Relaxed structures from a DFT study of interstitial O in InGaZnO4 (P2/m); Ga and Zn ordered in rows

They can include metastable forms, forms that only their symmetry keeps from distorting, and reference structures, such as a clean host or a free molecule. Many lattices were held, and may come from another functional. Learned potentials proposed many of the starting structures, and made any amorphous part.

A supercell with the defect (12 Ga, 12 In, 49 O and 12 Zn atoms, charge +1, net moment 1 μB), relaxed in r2SCAN:
85
Lattice="1.6403 4.7527 -8.5799 1.5974 -6.6892 -8.6074 -9.9304 5.6838 -0.0275" pbc="T T T"
Ga -1.745 0.893 -17.163
O -0.106 -0.071 -16.929
O -5 2.801 -16.892
O -1.776 0.883 -15.031
O -6.608 3.777 -14.915
Ga -4.986 2.782 -14.808
Zn -0.07 -0.038 -14.675
O -4.903 2.746 -12.856
O -6.544 5.685 -12.856
O -3.347 -0.053 -12.766
O 1.629 -2.806 -12.661
O -0.006 -0.044 -12.651
O -1.639 2.819 -12.636
In 1.662 1.051 -11.948
In -6.518 3.719 -11.918
In -0.174 -1.998 -11.845
In -4.986 0.901 -11.615
In -1.671 0.911 -11.603
In -3.304 3.755 -11.646
O -0.105 -3.824 -10.677
O -5.009 4.658 -10.676
O -6.712 7.572 -10.688
O -1.717 -1.034 -10.648
O -6.668 1.931 -10.565
O -3.349 1.854 -10.619
O -7.708 5.075 -10.597
O -5.021 -0.997 -10.52
O 0.041 1.863 -10.545
O -1.685 4.744 -10.485
O 1.12 -1.235 -10.127
Zn -0.08 -3.826 -8.725
Zn -1.711 -0.995 -8.657
Zn -5.037 4.723 -8.69
Zn -6.667 7.537 -8.698
Ga -5.025 -1 -8.58
Ga -6.678 1.889 -8.615
Zn -3.343 1.857 -8.637
Ga -0.024 1.861 -8.605
Ga -1.695 4.728 -8.551
O -3.41 -1.979 -8.405
O -5.078 0.891 -8.44
O -6.751 3.767 -8.358
O -0.075 3.75 -8.358
O -1.621 0.939 -8.3
O 1.563 0.876 -8.302
O -8.316 0.966 -8.278
O -3.314 3.814 -8.271
O -4.949 6.652 -8.319
Ga -8.373 4.687 -8.22
O -0.076 -1.974 -8.074
O -5.039 -1.004 -6.489
O -6.662 1.859 -6.494
O -3.291 1.893 -6.369
O -0.071 1.871 -6.392
O -1.726 4.706 -6.392
O -6.575 7.588 -6.355
O -1.699 -0.912 -6.293
O -8.364 4.697 -6.299
O -4.956 4.77 -6.348
Ga -8.27 0.933 -6.206
Ga -3.352 3.78 -6.186
O 0.014 -3.804 -6.094
Ga -0.106 -1.907 -6.082
Zn -4.994 0.917 -6.057
Ga -1.673 0.953 -6.099
Zn -0.004 3.801 -6.073
Ga -4.968 6.639 -6.1
Zn -3.366 -1.937 -6.037
Zn -6.613 3.754 -5.994
Zn -8.297 6.682 -5.998
O -0.039 -1.768 -4.174
O -1.666 0.968 -4.155
O -3.403 3.745 -4.236
O -4.961 0.916 -4.083
O -6.619 3.793 -4.04
O -8.243 6.691 -4.037
In -3.338 1.868 -3.065
In -1.676 -0.933 -2.997
In -6.617 1.871 -3.028
In 0.004 1.937 -3.025
In -4.987 4.739 -3.028
In -8.277 4.774 -3.03
O -0.026 0.032 -2
O -4.954 2.822 -1.923
Zn -0.006 0.008 -0.034

A supercell with the defect (12 Ga, 12 In, 49 O and 12 Zn atoms, charge +1, net moment 1 μB), relaxed in HSE06:
85
Lattice="1.6403 4.7527 -8.5799 1.5974 -6.6892 -8.6074 -9.9304 5.6838 -0.0275" pbc="T T T"
O -0.117 -0.077 -16.938
O -4.997 2.802 -16.895
O -1.784 0.879 -15.028
O -6.601 3.778 -14.904
Ga -4.98 2.78 -14.808
Zn -0.073 -0.039 -14.672
O -4.899 2.741 -12.856
O -3.348 -0.054 -12.757
O -6.563 5.68 -12.848
O 1.63 -2.803 -12.644
O 0.002 -0.046 -12.637
O -1.639 2.819 -12.627
In 1.661 1.063 -11.959
In -0.184 -2.004 -11.858
In -6.506 3.712 -11.935
In -4.983 0.901 -11.611
In -1.672 0.911 -11.604
In -3.303 3.757 -11.647
O -0.104 -3.82 -10.683
O -1.713 -1.035 -10.662
O -5.011 4.657 -10.698
O -6.715 7.572 -10.708
O -6.665 1.933 -10.57
O -3.348 1.855 -10.63
O 0.04 1.866 -10.556
O -7.727 5.067 -10.586
O -5.02 -0.996 -10.524
O -1.682 4.743 -10.493
O 1.139 -1.229 -10.133
Zn -0.082 -3.824 -8.723
Zn -1.713 -0.993 -8.664
Zn -5.038 4.723 -8.707
Zn -6.669 7.535 -8.715
Ga -5.028 -1.002 -8.587
Ga -6.682 1.885 -8.619
Zn -3.342 1.858 -8.643
Ga -0.029 1.856 -8.619
Ga -1.698 4.725 -8.562
Ga -3.351 7.578 -8.566
O -3.417 -1.986 -8.415
O -5.086 0.887 -8.445
O -0.084 3.742 -8.362
O -6.76 3.76 -8.361
O -1.615 0.942 -8.313
O 1.552 0.868 -8.312
O -8.311 0.964 -8.281
O -3.309 3.819 -8.274
O -4.948 6.652 -8.333
Ga -8.365 4.688 -8.191
O -0.065 -1.962 -8.073
O -5.042 -1.008 -6.489
O -6.671 1.855 -6.483
O -3.282 1.899 -6.363
O -0.075 1.865 -6.379
O -1.729 4.704 -6.382
O -1.692 -0.903 -6.288
O -8.361 4.698 -6.287
O -4.947 4.776 -6.337
O -6.567 7.59 -6.346
Ga -8.271 0.932 -6.2
Ga -3.35 3.783 -6.185
O 0.018 -3.796 -6.102
Ga -0.105 -1.9 -6.079
Zn -4.993 0.916 -6.051
Ga -1.672 0.957 -6.084
Zn -0.006 3.797 -6.066
Ga -4.967 6.639 -6.087
Zn -3.365 -1.937 -6.032
Zn -6.604 3.751 -5.979
Zn -8.295 6.689 -5.98
O -0.042 -1.764 -4.176
O -3.405 3.743 -4.231
O -4.96 0.918 -4.073
O -1.669 0.972 -4.144
O -6.617 3.794 -4.026
O -8.245 6.694 -4.018
In -3.34 1.869 -3.06
In -1.676 -0.93 -3.002
In -6.62 1.87 -3.03
In 0.004 1.938 -3.018
In -4.987 4.738 -3.026
In -8.275 4.774 -3.027
O -0.028 0.03 -2.01
O -4.955 2.822 -1.931
Zn -0.007 0.004 -0.041

A supercell with the defect (12 Ga, 12 In, 49 O and 12 Zn atoms, charge +1, net moment 1 μB), relaxed in PBEsol:
85
Lattice="1.6403 4.7527 -8.5799 1.5974 -6.6892 -8.6074 -9.9304 5.6838 -0.0275" pbc="T T T"
O -0.11 -0.074 -16.934
O -5.002 2.806 -16.889
O -1.766 0.885 -15.031
O -6.618 3.778 -14.929
Ga -4.995 2.794 -14.794
Zn -0.067 -0.044 -14.662
O -6.527 5.695 -12.854
O -3.352 -0.044 -12.774
O -4.921 2.761 -12.841
O 1.63 -2.82 -12.662
O -0.014 -0.046 -12.647
O -1.649 2.817 -12.642
In 1.665 1.03 -11.893
In -6.536 3.733 -11.868
In -0.157 -1.993 -11.797
In -4.991 0.905 -11.63
In -1.672 0.909 -11.606
In -3.305 3.76 -11.649
O -0.11 -3.846 -10.67
O -4.98 4.674 -10.66
O -6.684 7.596 -10.674
O -1.743 -1.028 -10.644
O -6.659 1.914 -10.557
O -3.353 1.853 -10.612
O -7.712 5.067 -10.63
O -5.02 -0.989 -10.525
O 0.028 1.869 -10.541
O -1.685 4.74 -10.493
O 1.09 -1.267 -10.108
Zn -0.079 -3.832 -8.719
Zn -1.712 -0.999 -8.662
Zn -5.031 4.729 -8.687
Zn -6.664 7.545 -8.698
Ga -5.028 -1.003 -8.587
Ga -6.681 1.889 -8.614
Zn -3.339 1.858 -8.638
Ga -0.025 1.86 -8.602
Ga -1.692 4.725 -8.556
Ga -3.34 7.582 -8.561
O -3.412 -1.978 -8.389
O -5.067 0.892 -8.412
O -0.07 3.751 -8.359
O -1.626 0.933 -8.295
O -8.313 0.963 -8.28
O -6.735 3.771 -8.342
O -3.315 3.809 -8.271
O -8.359 6.571 -8.322
O -4.95 6.656 -8.303
Ga 1.541 -1.003 -8.244
O -0.104 -1.988 -8.066
O -5.041 -1.003 -6.48
O -6.66 1.862 -6.498
O -3.289 1.896 -6.38
O -0.071 1.873 -6.4
O -1.718 4.707 -6.405
O -4.951 4.774 -6.358
O -6.579 7.597 -6.357
O -1.7 -0.916 -6.282
O -8.369 4.693 -6.328
Ga -8.271 0.932 -6.195
Ga -3.341 3.787 -6.174
O 0.011 -3.82 -6.107
Ga -0.104 -1.923 -6.08
Zn -4.992 0.922 -6.07
Ga -1.668 0.948 -6.096
Zn -0.004 3.8 -6.06
Ga -4.965 6.649 -6.108
Zn -3.365 -1.937 -6.042
Zn -6.62 3.764 -6.022
Zn -8.299 6.672 -6.019
O -0.033 -1.795 -4.169
O -1.665 0.964 -4.158
O -3.388 3.754 -4.23
O -4.955 0.923 -4.101
O -6.613 3.802 -4.068
O -8.245 6.687 -4.056
In -3.335 1.869 -3.066
In -1.674 -0.937 -3.005
In -6.615 1.878 -3.04
In 0.004 1.935 -3.026
In -4.987 4.742 -3.044
In -8.275 4.774 -3.04
O -0.023 0.029 -2.004
O -4.958 2.83 -1.929
Zn -0.006 0.01 -0.037

A supercell with the defect (12 Ga, 12 In, 49 O and 12 Zn atoms, charge +1, net moment 1 μB), relaxed in RPBE:
85
Lattice="1.6403 4.7527 -8.5799 1.5974 -6.6892 -8.6074 -9.9304 5.6838 -0.0275" pbc="T T T"
Ga -1.742 0.893 -17.167
O -0.107 -0.074 -16.931
O -5.003 2.803 -16.897
O -1.769 0.885 -15.028
O -6.615 3.779 -14.923
Ga -4.994 2.791 -14.794
Zn -0.066 -0.041 -14.672
O -6.522 5.694 -12.853
O -3.348 -0.045 -12.772
O -4.913 2.756 -12.844
O 1.633 -2.816 -12.669
O -0.014 -0.043 -12.656
O -1.64 2.815 -12.64
In 1.667 1.028 -11.905
In -6.536 3.733 -11.875
In -0.161 -1.995 -11.825
In -3.303 3.758 -11.65
In -4.989 0.906 -11.625
In -1.668 0.907 -11.6
O -0.112 -3.839 -10.676
O -4.981 4.666 -10.657
O -6.69 7.595 -10.673
O -1.735 -1.035 -10.645
O -6.662 1.922 -10.561
O -3.349 1.853 -10.609
O -7.694 5.08 -10.596
O -5.02 -0.99 -10.525
O 0.041 1.861 -10.541
O -1.688 4.742 -10.489
O 1.08 -1.262 -10.122
Zn -0.079 -3.831 -8.726
Zn -1.71 -1 -8.663
Zn -5.037 4.727 -8.685
Zn -6.669 7.541 -8.698
Ga -5.028 -1.003 -8.587
Ga -6.682 1.889 -8.621
Zn -3.341 1.855 -8.635
Ga -0.025 1.859 -8.605
Ga -1.694 4.724 -8.555
O -3.411 -1.977 -8.396
O -5.071 0.891 -8.425
O -0.071 3.752 -8.366
O -1.625 0.933 -8.304
O 1.57 0.884 -8.29
O -8.315 0.965 -8.286
O -6.742 3.77 -8.345
O -3.318 3.809 -8.279
O -4.951 6.656 -8.315
Ga 1.537 -1.005 -8.241
O -0.103 -1.991 -8.064
O -5.041 -1.002 -6.476
O -6.658 1.862 -6.496
O -3.291 1.892 -6.376
O -0.073 1.873 -6.396
O -1.722 4.704 -6.393
O -4.958 4.774 -6.361
O -6.579 7.594 -6.358
O -1.704 -0.915 -6.283
O -8.369 4.693 -6.312
Ga -8.268 0.934 -6.198
Ga -3.348 3.783 -6.178
O 0.014 -3.818 -6.093
Ga -0.108 -1.919 -6.073
Zn -4.993 0.921 -6.066
Ga -1.669 0.949 -6.094
Zn -0.001 3.802 -6.067
Ga -4.966 6.648 -6.102
Zn -3.366 -1.937 -6.039
Zn -6.623 3.763 -6.018
Zn -8.299 6.673 -6.02
O -0.034 -1.783 -4.164
O -1.663 0.964 -4.157
O -3.403 3.748 -4.237
O -4.959 0.921 -4.098
O -6.615 3.799 -4.065
O -8.242 6.692 -4.057
In -3.336 1.868 -3.067
In -1.672 -0.937 -2.993
In -6.614 1.878 -3.027
In 0.004 1.938 -3.03
In -4.988 4.742 -3.039
In -8.276 4.777 -3.039
O -0.021 0.036 -1.999
O -4.954 2.829 -1.925
Zn -0.006 0.011 -0.032
